Relaxed structures from a DFT study of interstitial H at the coherent twin boundary on (111) in GaAs (F-43m); a rotation twin

They can include metastable forms, forms that only their symmetry keeps from distorting, and reference structures, such as a clean host or a free molecule. Many lattices were held, and may come from another functional. Learned potentials proposed many of the starting structures, and made any amorphous part.

A periodic cell with the fault and a point defect at one site (120 As, 120 Ga and 1 H atoms, charge +1), relaxed in r2SCAN:
241
Lattice="12.0318 -6.9465 0 0 13.8931 0 0 0 32.7749" pbc="T T T"
As 10.025 -3.484 2.434
As 4.009 -0.053 2.4
As 8.026 -0.011 2.436
As 12.03 -0.013 2.434
As 1.995 3.466 2.432
As 6.022 3.466 2.433
As 10.025 3.464 2.433
As 8.021 6.934 2.434
As 12.025 6.936 2.436
As 4.01 6.953 2.424
As 2.001 10.405 2.43
As 6.017 10.405 2.43
Ga 4.009 2.273 3.134
Ga 6.027 -1.177 3.244
Ga 8.027 2.302 3.25
Ga 12.029 2.304 3.248
Ga 2.017 5.79 3.227
Ga 6.002 5.79 3.228
Ga 8.021 9.251 3.248
Ga 1.992 12.716 3.244
Ga 12.024 -4.645 3.251
Ga 10.029 -1.172 3.256
Ga 10.022 5.775 3.256
Ga 4.01 9.265 3.255
As 4.009 1.941 5.584
As 8.044 -4.63 5.706
As 12.021 -4.63 5.71
As 6.033 -1.214 5.704
As 10.031 -1.163 5.714
As 8.027 2.317 5.709
As 12.005 2.317 5.705
As 1.947 5.837 5.697
As 6.07 5.837 5.698
As 10.017 5.783 5.714
As 4.008 9.26 5.714
As 1.984 12.683 5.704
H 4.023 3.396 6.084
Ga 8.044 -2.335 6.55
Ga 12.017 -2.326 6.577
Ga 1.913 1.073 6.566
Ga 6.105 1.07 6.563
Ga 10.024 1.147 6.552
Ga 8.031 4.621 6.577
Ga 12.007 4.614 6.55
Ga 10.025 8.092 6.553
Ga 1.979 8.155 6.553
Ga 6.038 8.155 6.553
Ga 4.008 11.567 6.552
Ga 4.008 5.142 6.726
As 10.023 -5.786 9.017
As 4.008 -2.313 9.015
As 8.023 -2.311 9.015
As 12.029 -2.313 9.033
As 1.991 1.154 9.017
As 6.026 1.154 9.015
As 10.026 1.16 9.016
As 8.021 4.633 9.033
As 12.026 4.636 9.014
As 1.997 8.122 9.018
As 6.019 8.121 9.018
As 4.007 4.672 9.093
Ga 8.025 -4.621 9.847
Ga 6.014 -1.165 9.844
Ga 10.02 -1.151 9.848
Ga 4.009 2.295 9.815
Ga 12.023 2.327 9.847
Ga 10.029 5.796 9.848
Ga 4.008 9.269 9.846
Ga 2.002 12.728 9.845
Ga 12.021 -4.629 9.85
Ga 8.027 2.316 9.85
Ga 1.973 5.821 9.874
Ga 6.043 5.82 9.873
As 8.023 -4.624 12.294
As 12.03 -4.63 12.295
As 2.004 -1.155 12.291
As 6.017 -1.154 12.29
As 10.026 -1.153 12.295
As 4.011 2.327 12.269
As 8.022 2.316 12.295
As 12.03 2.322 12.294
As 1.999 5.801 12.313
As 6.022 5.801 12.313
As 10.027 5.793 12.295
As 4.01 9.268 12.293
Ga 6.016 -3.47 13.114
Ga 10.026 -3.468 13.116
Ga 0 0.001 13.115
Ga 4.01 0.006 13.101
Ga 8.02 0.001 13.115
Ga 12.023 0.01 13.123
Ga 2.003 3.476 13.108
Ga 6.017 3.477 13.109
Ga 10.026 3.478 13.116
Ga 4.01 6.957 13.12
Ga 8.03 6.957 13.123
Ga 2.004 10.423 13.114
As 6.018 -3.471 15.563
As 10.029 -3.471 15.565
As 0.003 0.002 15.564
As 4.013 0.006 15.554
As 8.022 0.001 15.565
As 2.009 3.474 15.559
As 6.016 3.474 15.56
As 10.028 3.475 15.565
As 0 6.951 15.57
As 4.013 6.95 15.568
As 8.026 6.951 15.57
As 2.007 10.423 15.563
Ga 10.032 -5.786 16.386
Ga 4.013 -2.311 16.378
Ga 8.023 -2.314 16.383
Ga 2.008 1.159 16.38
Ga 6.017 1.159 16.38
Ga 10.026 1.16 16.386
Ga 0.003 4.633 16.38
Ga 4.013 4.632 16.381
Ga 8.022 4.632 16.381
Ga 2.006 8.108 16.385
Ga 6.018 8.108 16.385
Ga 0.001 11.579 16.383
As 10.032 -5.788 18.836
As 4.015 -2.313 18.831
As 8.026 -2.315 18.835
As 2.011 1.158 18.832
As 6.019 1.158 18.832
As 10.029 1.158 18.836
As 0.006 4.631 18.832
As 4.015 4.631 18.833
As 8.025 4.631 18.833
As 2.009 8.105 18.836
As 6.02 8.105 18.836
As 0.004 11.578 18.834
Ga 2.009 -1.157 19.649
Ga 6.02 -1.158 19.65
Ga 8.025 -4.631 19.652
Ga 10.032 -1.158 19.65
Ga 0.006 2.315 19.651
Ga 4.015 2.315 19.651
Ga 8.024 2.316 19.651
Ga 2.009 5.789 19.65
Ga 6.02 5.788 19.65
Ga 10.03 5.788 19.65
Ga 0.003 9.262 19.651
Ga 4.015 9.264 19.65
As 8.026 -4.633 22.103
As 2.01 -1.159 22.102
As 6.021 -1.159 22.102
As 10.032 -1.16 22.102
As 0.006 2.314 22.103
As 4.016 2.314 22.103
As 8.025 2.314 22.103
As 2.01 5.787 22.102
As 6.021 5.787 22.102
As 10.031 5.787 22.102
As 0.005 9.26 22.103
As 4.016 9.261 22.102
Ga 6.021 -3.475 22.923
Ga 10.031 -3.476 22.923
Ga 0.004 -0.002 22.923
Ga 4.015 -0.003 22.923
Ga 8.026 -0.002 22.922
Ga 2.01 3.471 22.923
Ga 6.02 3.471 22.924
Ga 10.031 3.471 22.923
Ga 0.004 6.945 22.924
Ga 4.015 6.944 22.921
Ga 8.026 6.944 22.923
Ga 2.01 10.418 22.923
As 6.02 -3.477 25.392
As 10.031 -3.477 25.392
As 4.015 -0.004 25.392
As 8.026 -0.004 25.391
As 2.01 3.469 25.392
As 6.02 3.469 25.392
As 10.03 3.47 25.391
As 0.004 6.943 25.392
As 4.015 6.941 25.389
As 8.025 6.943 25.392
As 2.009 10.416 25.391
As 0.004 13.889 25.391
Ga 8.026 -4.635 26.206
Ga 6.021 -1.161 26.207
Ga 10.031 -1.162 26.207
Ga 0.004 2.311 26.206
Ga 4.015 2.311 26.207
Ga 8.026 2.311 26.207
Ga 2.01 5.784 26.206
Ga 6.02 5.784 26.206
Ga 10.031 5.785 26.207
Ga 0.004 9.259 26.206
Ga 4.015 9.256 26.202
Ga 2.009 12.732 26.207
As 6.019 -1.165 28.662
As 10.029 -1.165 28.663
As 0.001 2.308 28.662
As 4.013 2.308 28.663
As 8.024 2.308 28.662
As 2.007 5.781 28.662
As 6.018 5.781 28.662
As 10.029 5.782 28.663
As 0.001 9.256 28.662
As 4.013 9.25 28.657
As 8.024 9.255 28.662
As 2.007 12.728 28.662
Ga 8.024 -2.322 29.475
Ga 2.006 1.151 29.474
Ga 6.02 1.151 29.474
Ga 10.03 1.15 29.475
Ga 0.002 4.623 29.472
Ga 4.013 4.623 29.473
Ga 8.024 4.624 29.473
Ga 2.006 8.097 29.471
Ga 6.019 8.096 29.471
Ga 10.028 8.097 29.475
Ga 0.002 11.571 29.475
Ga 4.013 11.565 29.464
As 8.022 -2.325 31.935
As 12.03 -2.326 31.933
As 2.004 1.147 31.934
As 6.018 1.147 31.935
As 10.027 1.148 31.935
As 4.011 4.622 31.934
As 8.023 4.621 31.933
As 2.002 8.094 31.93
As 6.018 8.094 31.931
As 10.025 8.095 31.935
As -0.001 11.569 31.935
As 4.011 11.554 31.92
Ga 10.027 -3.483 32.748
Ga 4.011 -0.027 32.718
Ga 8.023 -0.01 32.748
Ga 2.004 3.465 32.74
Ga 6.018 3.466 32.741
Ga 10.027 3.463 32.748
Ga 0 6.935 32.746
Ga 4.01 6.941 32.735
Ga 8.022 6.935 32.747
Ga 12.03 6.937 32.748
Ga 2.004 10.408 32.744
Ga 6.018 10.408 32.743

A periodic cell with the fault and a point defect at one site (120 As, 120 Ga and 1 H atoms, charge +1), relaxed in r2SCAN:
241
Lattice="12.0318 -6.9465 0 0 13.8931 0 0 0 32.7749" pbc="T T T"
As 10.022 -3.483 2.427
As 4.016 -0.012 2.428
As 8.024 -0.012 2.436
As 2.006 3.459 2.434
As 6.023 3.464 2.427
As 10.028 3.459 2.433
As 0.003 6.929 2.436
As 4.01 6.929 2.436
As 8.021 6.934 2.436
As 12.029 6.934 2.428
As 2.007 10.395 2.421
As 6.017 10.406 2.433
Ga 12.025 -4.64 3.233
Ga 6.019 -1.172 3.244
Ga 10.029 -1.171 3.249
Ga 4.021 2.307 3.233
Ga 8.023 2.304 3.247
Ga 10.027 5.775 3.243
Ga 0.001 9.245 3.241
Ga 4.014 9.245 3.24
Ga 8.022 9.25 3.247
Ga 2.007 12.713 3.208
Ga 2.007 5.771 3.256
Ga 6.017 5.775 3.25
As 12.022 -4.648 5.692
As 6.022 -1.173 5.706
As 10.029 -1.179 5.71
As 4.022 2.297 5.692
As 8.023 2.302 5.706
As 2.007 5.764 5.72
As 6.016 5.768 5.711
As 10.023 5.774 5.706
As 0 9.231 5.701
As 4.012 9.231 5.701
As 8.021 9.248 5.706
As 2.007 12.67 5.67
Ga 2.006 1.091 6.39
Ga 8.024 -2.331 6.534
Ga 6.022 1.143 6.525
Ga 10.024 1.139 6.527
Ga -0.001 4.613 6.547
Ga 4.015 4.611 6.547
Ga 8.021 4.616 6.534
Ga 12.026 4.6 6.492
Ga 2.007 8.082 6.531
Ga 6.021 8.086 6.527
Ga 10.024 8.089 6.525
Ga 4.02 11.546 6.493
H 2.018 2.847 8.24
As 2.005 1.464 8.881
As 4.059 -2.323 8.977
As 8.025 -2.303 9.006
As 11.995 -2.285 9.027
As 6.044 1.158 9
As 10.017 1.181 8.999
As 8.021 4.644 9.006
As 11.988 4.626 8.977
As 4.05 4.66 9.027
As 2.006 8.095 9.004
As 6.027 8.126 8.999
As 10 8.105 9.001
Ga 8.015 -4.609 9.842
Ga 10.009 -1.118 9.842
Ga 8.028 2.338 9.842
Ga 2.007 5.777 9.842
Ga 6.036 5.827 9.843
Ga -0.001 9.236 9.839
Ga 4.013 9.234 9.84
Ga 11.93 -4.585 9.882
Ga 6.044 -1.138 9.855
Ga 4.113 2.36 9.883
Ga 10.001 5.809 9.856
Ga 2.008 12.332 9.959
As 8.023 -4.623 12.291
As 12.024 -4.617 12.314
As 6.03 -1.157 12.297
As 2.006 -1.127 12.324
As 10.025 -1.144 12.292
As 4.022 2.328 12.315
As 8.022 2.323 12.291
As 2.007 5.797 12.291
As 6.02 5.802 12.292
As 10.015 5.789 12.297
As -0.001 9.268 12.288
As 4.014 9.268 12.289
Ga 6.02 -3.473 13.118
Ga 10.014 -3.455 13.125
Ga 4.049 0.015 13.121
Ga 8.029 0.013 13.123
Ga 2.007 3.488 13.119
Ga 6.03 3.491 13.125
Ga 10.024 3.474 13.118
Ga 0.001 6.949 13.115
Ga 4.012 6.949 13.116
Ga 8.015 6.959 13.123
Ga 11.995 6.963 13.121
Ga 2.006 10.403 13.124
As 6.018 -3.469 15.566
As 10.025 -3.463 15.571
As 0.002 0.005 15.567
As 4.011 0.005 15.568
As 8.022 0.007 15.57
As 2.007 3.481 15.567
As 6.02 3.482 15.572
As 10.027 3.477 15.566
As 0.001 6.953 15.564
As 4.013 6.953 15.565
As 8.024 6.954 15.57
As 2.006 10.429 15.57
Ga 10.027 -5.78 16.388
Ga 4.016 -2.311 16.388
Ga 8.019 -2.308 16.39
Ga 2.006 1.166 16.386
Ga 6.018 1.165 16.388
Ga 10.028 1.162 16.389
Ga 0.001 4.638 16.388
Ga 4.012 4.638 16.388
Ga 8.024 4.638 16.39
Ga 12.028 4.636 16.388
Ga 2.006 8.106 16.385
Ga 6.017 8.109 16.389
As 10.029 -5.786 18.837
As 4.011 -2.313 18.837
As 8.021 -2.313 18.839
As 2.006 1.16 18.836
As 6.016 1.16 18.838
As 10.027 1.16 18.838
As 0.001 4.634 18.837
As 4.011 4.634 18.837
As 8.024 4.634 18.839
As 2.007 8.108 18.835
As 6.017 8.106 18.838
As 0.001 11.58 18.837
Ga 8.022 -4.629 19.655
Ga 2.006 -1.156 19.655
Ga 6.016 -1.156 19.656
Ga 10.027 -1.156 19.656
Ga 0.001 2.318 19.655
Ga 4.011 2.318 19.655
Ga 8.022 2.317 19.655
Ga 2.006 5.792 19.655
Ga 6.017 5.79 19.656
Ga 10.028 5.791 19.656
Ga 0.001 9.263 19.655
Ga 4.012 9.264 19.655
As 8.022 -4.632 22.105
As 2.006 -1.159 22.105
As 6.016 -1.159 22.106
As 10.027 -1.159 22.105
As 0.001 2.315 22.105
As 4.011 2.315 22.105
As 8.022 2.314 22.105
As 2.006 5.789 22.105
As 6.017 5.788 22.105
As 10.028 5.788 22.106
As 0.001 9.261 22.105
As 4.011 9.261 22.105
Ga 6.017 -3.475 22.927
Ga 10.027 -3.475 22.928
Ga 0.001 -0.001 22.928
Ga 4.011 -0.001 22.927
Ga 8.022 -0.002 22.927
Ga 2.006 3.472 22.927
Ga 6.016 3.472 22.928
Ga 10.027 3.471 22.927
Ga 0 6.945 22.928
Ga 4.011 6.945 22.927
Ga 8.022 6.945 22.928
Ga 2.006 10.418 22.928
As 10.028 -3.478 25.394
As 4.012 -0.004 25.394
As 8.023 -0.005 25.394
As 2.007 3.469 25.393
As 6.017 3.469 25.394
As 10.028 3.469 25.394
As 0.001 6.942 25.394
As 4.012 6.942 25.394
As 8.023 6.942 25.394
As 2.007 10.415 25.394
As 6.017 10.415 25.394
As 0.002 13.889 25.394
Ga 6.018 -1.162 26.21
Ga 10.028 -1.162 26.211
Ga 0.002 2.311 26.211
Ga 4.013 2.311 26.211
Ga 8.023 2.311 26.211
Ga 2.007 5.784 26.21
Ga 6.018 5.784 26.211
Ga 10.029 5.784 26.21
Ga 0.002 9.257 26.211
Ga 4.013 9.257 26.211
Ga 8.023 9.257 26.211
Ga 2.007 12.731 26.211
As 6.017 -1.166 28.663
As 10.028 -1.166 28.665
As 0.001 2.307 28.665
As 4.012 2.307 28.665
As 8.023 2.307 28.665
As 2.007 5.779 28.663
As 6.017 5.78 28.665
As 10.028 5.781 28.663
As 0.001 9.253 28.665
As 4.012 9.253 28.665
As 8.022 9.254 28.665
As 2.007 12.727 28.665
Ga 8.022 -2.323 29.477
Ga 2.007 1.15 29.478
Ga 6.018 1.149 29.477
Ga 10.029 1.149 29.479
Ga 0.002 4.622 29.478
Ga 4.012 4.622 29.477
Ga 8.024 4.623 29.477
Ga 2.007 8.094 29.476
Ga 6.017 8.095 29.479
Ga 10.027 8.096 29.477
Ga 0.001 11.569 29.476
Ga 4.013 11.569 29.476
As 8.021 -2.325 31.934
As 2.007 1.147 31.936
As 6.019 1.147 31.935
As 10.029 1.146 31.938
As 0.001 4.619 31.935
As 4.012 4.619 31.935
As 8.025 4.621 31.934
As 2.007 8.088 31.933
As 6.016 8.092 31.938
As 10.026 8.093 31.935
As 0.001 11.566 31.934
As 4.012 11.566 31.933
Ga 10.026 -3.483 32.743
Ga 4.014 -0.011 32.743
Ga 2.007 3.463 32.749
Ga 6.02 3.464 32.743
Ga 10.028 3.462 32.748
Ga 0.002 6.933 32.75
Ga 2.007 10.404 32.738
Ga 6.017 10.408 32.747
Ga 0 13.882 32.743
Ga 8.023 -0.011 32.75
Ga 4.012 6.933 32.75
Ga 8.022 6.935 32.75

A periodic cell with the fault and a point defect at one site (120 As, 120 Ga and 1 H atoms, charge +1), relaxed in r2SCAN:
241
Lattice="12.0318 -6.9465 0 0 13.8931 0 0 0 32.7749" pbc="T T T"
As 4.01 -0.37 2.309
As 10.031 -3.475 2.439
As 8.028 0.001 2.437
As 12.009 0.005 2.434
As 1.949 3.525 2.426
As 6.071 3.525 2.426
As 10.021 3.471 2.439
As 4.01 6.949 2.44
As 12.024 6.947 2.436
As 8.044 6.951 2.434
As 1.986 10.371 2.434
As 6.033 10.371 2.432
H 4.011 1.084 2.805
Ga 8.044 -4.645 3.272
Ga 12.015 -4.641 3.291
Ga 6.104 -1.239 3.29
Ga 10.028 -1.166 3.273
Ga 8.037 2.305 3.291
Ga 12.008 2.301 3.272
Ga 1.983 5.844 3.275
Ga 6.038 5.843 3.275
Ga 10.026 5.781 3.273
Ga 4.011 9.255 3.274
Ga 1.916 12.654 3.29
Ga 4.01 2.831 3.45
As 8.022 -4.623 5.722
As 12.019 -4.618 5.731
As 2.005 -1.156 5.728
As 6.015 -1.156 5.728
As 10.026 -1.15 5.722
As 8.034 2.329 5.731
As 2.001 5.804 5.727
As 6.02 5.804 5.727
As 10.027 5.796 5.722
As 0 9.27 5.722
As 4.01 9.265 5.723
As 4.011 2.341 5.799
Ga 8.029 -2.311 6.559
Ga 12.03 -2.3 6.559
Ga 1.973 1.161 6.552
Ga 6.049 1.161 6.552
Ga 10.036 1.161 6.558
Ga 8.024 4.647 6.559
Ga 12.025 4.635 6.559
Ga 4.011 4.684 6.595
Ga 2.003 8.118 6.557
Ga 6.019 8.118 6.557
Ga 10.018 8.108 6.558
Ga 4.011 11.574 6.555
As 10.026 -5.785 9.019
As 4.011 -2.311 9.016
As 8.024 -2.311 9.019
As 2.005 1.161 9.014
As 6.017 1.161 9.014
As 10.028 1.162 9.019
As 0.001 4.637 9.02
As 4.011 4.648 9.045
As 8.021 4.637 9.02
As 12.031 4.636 9.019
As 2.005 8.113 9.019
As 6.017 8.113 9.019
Ga 8.022 -4.626 9.843
Ga 2.005 -1.156 9.839
Ga 6.017 -1.156 9.839
Ga 10.027 -1.153 9.842
Ga -0.001 2.32 9.839
Ga 4.011 2.32 9.837
Ga 8.023 2.32 9.84
Ga 1.998 5.802 9.85
Ga 6.024 5.802 9.85
Ga 10.026 5.794 9.843
Ga -0.001 9.267 9.842
Ga 4.011 9.267 9.842
As 8.023 -4.629 12.29
As 2.007 -1.155 12.287
As 6.018 -1.156 12.287
As 10.028 -1.156 12.29
As 0.002 2.317 12.287
As 4.012 2.317 12.286
As 8.022 2.317 12.288
As 2.005 5.793 12.295
As 6.019 5.793 12.296
As 10.028 5.791 12.29
As 0.001 9.265 12.29
As 4.012 9.265 12.29
Ga 6.018 -3.471 13.107
Ga 10.028 -3.472 13.106
Ga 0.001 0.002 13.107
Ga 4.012 0.001 13.105
Ga 8.022 0.001 13.106
Ga 2.006 3.475 13.105
Ga 6.017 3.475 13.106
Ga 10.027 3.475 13.106
Ga -0.001 6.95 13.111
Ga 4.012 6.95 13.11
Ga 8.024 6.95 13.111
Ga 2.006 10.422 13.106
As 6.018 -3.473 15.559
As 10.029 -3.474 15.558
As 0.003 0 15.558
As 4.013 0 15.557
As 8.023 0 15.558
As 2.008 3.473 15.557
As 6.018 3.472 15.558
As 10.028 3.473 15.558
As 0.001 6.947 15.561
As 4.013 6.947 15.56
As 8.024 6.947 15.561
As 2.007 10.42 15.558
Ga 10.03 -5.789 16.376
Ga 4.012 -2.316 16.375
Ga 8.023 -2.316 16.375
Ga 2.007 1.157 16.375
Ga 6.018 1.157 16.375
Ga 10.027 1.157 16.376
Ga 0.002 4.63 16.374
Ga 4.013 4.63 16.375
Ga 8.023 4.63 16.375
Ga 2.007 8.104 16.376
Ga 6.018 8.105 16.376
Ga 0.001 11.577 16.375
As 10.029 -5.792 18.829
As 4.013 -2.318 18.828
As 8.024 -2.318 18.828
As 2.008 1.155 18.828
As 6.018 1.155 18.828
As 10.028 1.155 18.829
As 0.002 4.628 18.828
As 4.013 4.628 18.828
As 8.024 4.628 18.828
As 2.008 8.102 18.829
As 6.018 8.102 18.829
As 0.002 11.575 18.828
Ga 6.018 -1.161 19.643
Ga 10.029 -1.161 19.643
Ga 0.002 2.312 19.643
Ga 4.013 2.312 19.643
Ga 8.023 2.312 19.644
Ga 2.007 5.785 19.642
Ga 6.018 5.785 19.642
Ga 10.029 5.785 19.643
Ga 0.002 9.259 19.643
Ga 4.013 9.259 19.644
Ga 8.024 9.259 19.643
Ga 2.007 12.732 19.643
As 6.018 -1.163 22.098
As 10.029 -1.163 22.097
As 0.002 2.311 22.097
As 4.013 2.31 22.097
As 8.024 2.31 22.098
As 2.006 5.783 22.096
As 6.019 5.783 22.096
As 10.029 5.784 22.097
As 0.002 9.257 22.097
As 4.013 9.257 22.098
As 8.024 9.257 22.097
As 2.007 12.731 22.097
Ga 10.028 -3.479 22.917
Ga 4.012 -0.006 22.917
Ga 8.023 -0.006 22.917
Ga 2.007 3.468 22.916
Ga 6.018 3.467 22.915
Ga 10.028 3.468 22.917
Ga 0.001 6.941 22.916
Ga 4.012 6.939 22.912
Ga 8.023 6.941 22.916
Ga 2.006 10.415 22.916
Ga 6.018 10.414 22.916
Ga 0.001 13.888 22.916
As 10.028 -3.48 25.388
As 4.012 -0.008 25.389
As 8.024 -0.007 25.388
As 2.006 3.466 25.387
As 6.018 3.465 25.387
As 10.028 3.467 25.388
As 0.001 6.94 25.387
As 4.012 6.935 25.382
As 8.023 6.94 25.387
As 2.006 10.413 25.387
As 6.018 10.413 25.387
As 0 13.886 25.387
Ga 6.019 -1.165 26.201
Ga 10.029 -1.165 26.203
Ga 0.001 2.308 26.201
Ga 4.012 2.308 26.2
Ga 8.023 2.309 26.201
Ga 2.006 5.781 26.199
Ga 6.018 5.781 26.199
Ga 10.028 5.782 26.203
Ga 4.012 9.25 26.191
Ga 0.001 9.255 26.203
Ga 8.023 9.255 26.203
Ga 2.005 12.729 26.201
As 4.011 9.239 28.646
As 12.03 -4.64 28.659
As 6.018 -1.167 28.66
As 10.028 -1.166 28.661
As 4.011 2.307 28.66
As 8.023 2.307 28.659
As 2.003 5.779 28.657
As 6.018 5.779 28.657
As 10.026 5.78 28.661
As -0.001 9.253 28.661
As 8.022 9.253 28.661
As 2.004 12.726 28.66
Ga 4.011 11.551 29.442
Ga 8.023 -2.324 29.473
Ga 10.027 1.149 29.473
Ga 2.003 1.151 29.466
Ga 6.018 1.151 29.467
Ga 0 4.621 29.472
Ga 4.011 4.625 29.462
Ga 8.021 4.621 29.472
Ga 12.03 4.622 29.472
Ga 2.004 8.094 29.47
Ga 6.018 8.093 29.469
Ga 10.026 8.095 29.473
As 8.026 -2.325 31.935
As 10.026 1.149 31.935
As 1.996 1.152 31.933
As 6.025 1.151 31.933
As -0.001 4.619 31.935
As 4.01 4.639 31.925
As 8.021 4.62 31.936
As 12.026 4.621 31.934
As 2.001 8.091 31.931
As 6.018 8.092 31.931
As 10.025 8.095 31.935
As 4.01 11.524 31.899
Ga 4.01 -0.042 32.633
Ga 12.03 -0.011 32.749
Ga 2.019 3.474 32.729
Ga 6.002 3.475 32.729
Ga 1.992 10.403 32.746
Ga 6.028 10.403 32.745
Ga 10.029 -3.485 32.755
Ga 8.028 -0.014 32.751
Ga 10.024 3.462 32.755
Ga 8.022 6.936 32.75
Ga 12.025 6.933 32.75
Ga 4.01 6.952 32.755
